Relaxed crystal structures

LiGd2Os (Fm-3m), relaxed in r2SCAN:
{"group": "Fm-3m", "cell": {"a": 6.977}, "sites": [["Li", "4a", 0, 0, 0], ["Gd", "8c", 0.25, 0.25, 0.25], ["Os", "4b", 0.5, 0.5, 0.5]]}

LiCa2Ir (Fm-3m), relaxed in r2SCAN:
{"group": "Fm-3m", "cell": {"a": 7.038}, "sites": [["Li", "4a", 0, 0, 0], ["Ca", "8c", 0.25, 0.25, 0.25], ["Ir", "4b", 0.5, 0.5, 0.5]]}

LiTaIr2 (Fm-3m), relaxed in r2SCAN:
{"group": "Fm-3m", "cell": {"a": 6.116}, "sites": [["Li", "4a", 0, 0, 0], ["Ir", "8c", 0.25, 0.25, 0.25], ["Ta", "4b", 0.5, 0.5, 0.5]]}

LiVIr2 (Fm-3m), relaxed in r2SCAN:
{"group": "Fm-3m", "cell": {"a": 5.882}, "sites": [["Li", "4a", 0, 0, 0], ["Ir", "8c", 0.25, 0.25, 0.25], ["V", "4b", 0.5, 0.5, 0.5]]}

LiVRh2 (Fm-3m), relaxed in r2SCAN:
{"group": "Fm-3m", "cell": {"a": 5.862}, "sites": [["Li", "4a", 0, 0, 0], ["Rh", "8c", 0.25, 0.25, 0.25], ["V", "4b", 0.5, 0.5, 0.5]]}

LiCa2Ga (Fm-3m), relaxed in HSE06:
{"group": "Fm-3m", "cell": {"a": 7.514}, "sites": [["Li", "4a", 0, 0, 0], ["Ca", "8c", 0.25, 0.25, 0.25], ["Ga", "4b", 0.5, 0.5, 0.5]]}

Li2SrSn (Fm-3m), relaxed in r2SCAN:
{"group": "Fm-3m", "cell": {"a": 7.171}, "sites": [["Sr", "4a", 0, 0, 0], ["Li", "8c", 0.25, 0.25, 0.25], ["Sn", "4b", 0.5, 0.5, 0.5]]}

Li2MgSn (Fm-3m), relaxed in r2SCAN:
{"group": "Fm-3m", "cell": {"a": 6.645}, "sites": [["Mg", "4a", 0, 0, 0], ["Li", "8c", 0.25, 0.25, 0.25], ["Sn", "4b", 0.5, 0.5, 0.5]]}

Li2CaSn (Fm-3m), relaxed in HSE06:
{"group": "Fm-3m", "cell": {"a": 6.919}, "sites": [["Ca", "4a", 0, 0, 0], ["Li", "8c", 0.25, 0.25, 0.25], ["Sn", "4b", 0.5, 0.5, 0.5]]}
